Relaxed structures: Fm-3m Pt(100) on I4/mmm Na4OI2(001)

5 cells of Pt(100) on 2 of Na4OI2(001), with [031] along [1-10]; the film is strained by +4.6% and +4.6% in the plane and −8.0% along its normal. The learned potential PET-MAD placed the film on the substrate, for up to three pairs of terminations. DFT then relaxed up to 6 Å on each side of the interface, with the rest of the substrate held and the rest of the film rigid, and the same atoms of each slab alone.

The interface (I12Na24O6Pt30), relaxed in r2SCAN+rVV10:
72
Lattice="4.6013 4.6013 0 -4.6013 4.6013 0 0 0 46.08" pbc="T T F"
I 2.298 2.3 7.053
I 2.298 6.901 7.053
Na -4.6 4.6 7.25
Na 0.001 4.6 7.25
Na -0.006 2.302 9.48
O -4.597 4.604 9.485
Na -2.294 4.606 9.476
O 0.004 4.604 9.485
Na 2.307 4.606 9.476
Na -0.006 6.904 9.48
Na 0 0 11.73
Na 0 4.601 11.73
I -2.301 2.301 11.878
I 2.301 2.301 11.878
I 0 0 14.948
I 0 4.601 14.948
Na -2.301 2.301 15.095
Na 2.301 2.301 15.095
O -2.301 2.301 17.351
Na 0 2.301 17.351
O 2.301 2.301 17.351
Na -2.301 4.601 17.351
Na 2.301 4.601 17.351
Na 0 6.902 17.351
Na -2.301 2.301 19.607
Na 2.301 2.301 19.607
I 0 0 19.754
I 0 4.601 19.754
I -2.301 2.301 22.824
I 2.301 2.301 22.824
Na 0 0 22.971
Na 0 4.601 22.971
Na -0.012 2.305 25.232
O -4.599 4.602 25.196
Na -2.294 4.617 25.23
O 0.004 4.603 25.245
Na 2.3 4.587 25.229
Na 0.017 6.899 25.234
Na 0 0.001 27.427
Na 0.01 4.602 27.569
I -2.292 2.306 27.659
I -2.292 6.901 27.658
Pt 0.794 2.736 29.96
Pt -1.853 3.828 29.961
Pt 1.887 5.382 29.959
Pt -0.761 6.476 29.961
Pt -4.583 4.606 30.186
Pt -0.933 1.893 31.833
Pt 2.729 3.657 31.833
Pt 0.017 4.605 31.822
Pt -2.694 5.557 31.833
Pt 0.967 7.317 31.833
Pt 0.933 2.762 33.637
Pt -1.827 3.689 33.636
Pt -4.583 4.606 33.622
Pt 1.861 5.521 33.637
Pt -0.899 6.449 33.637
Pt -0.903 1.845 35.434
Pt 2.778 3.685 35.434
Pt 0.017 4.606 35.434
Pt -2.744 5.526 35.434
Pt 0.937 7.366 35.434
Pt 0.94 2.766 37.25
Pt -1.821 3.686 37.25
Pt -4.581 4.606 37.25
Pt 1.861 5.527 37.25
Pt -0.9 6.447 37.25
Pt -0.899 1.847 39.014
Pt 2.782 3.687 39.014
Pt 0.021 4.608 39.014
Pt -2.739 5.528 39.014
Pt 0.942 7.368 39.014

The strained slab of Fm-3m Pt(100) alone (Pt30), relaxed in r2SCAN+rVV10:
30
Lattice="4.6013 4.6013 0 -4.6013 4.6013 0 0 0 22.4" pbc="T T F"
Pt 0.943 2.766 6.736
Pt -1.818 3.686 6.736
Pt -4.579 4.606 6.736
Pt 1.863 5.527 6.736
Pt -0.898 6.447 6.736
Pt -0.898 1.845 8.502
Pt 2.783 3.686 8.502
Pt 0.022 4.606 8.502
Pt -2.739 5.526 8.502
Pt 0.942 7.367 8.502
Pt 0.941 2.765 10.303
Pt -1.819 3.686 10.303
Pt -4.58 4.606 10.303
Pt 1.861 5.526 10.303
Pt -0.899 6.446 10.303
Pt -0.9 1.845 12.111
Pt 2.781 3.686 12.111
Pt 0.021 4.606 12.111
Pt -2.74 5.526 12.111
Pt 0.941 7.367 12.111
Pt 0.944 2.766 13.928
Pt -1.817 3.686 13.928
Pt -4.578 4.606 13.928
Pt 1.864 5.527 13.928
Pt -0.897 6.447 13.928
Pt -0.895 1.847 15.692
Pt 2.786 3.688 15.692
Pt 0.025 4.608 15.692
Pt -2.736 5.528 15.692
Pt 0.945 7.369 15.692
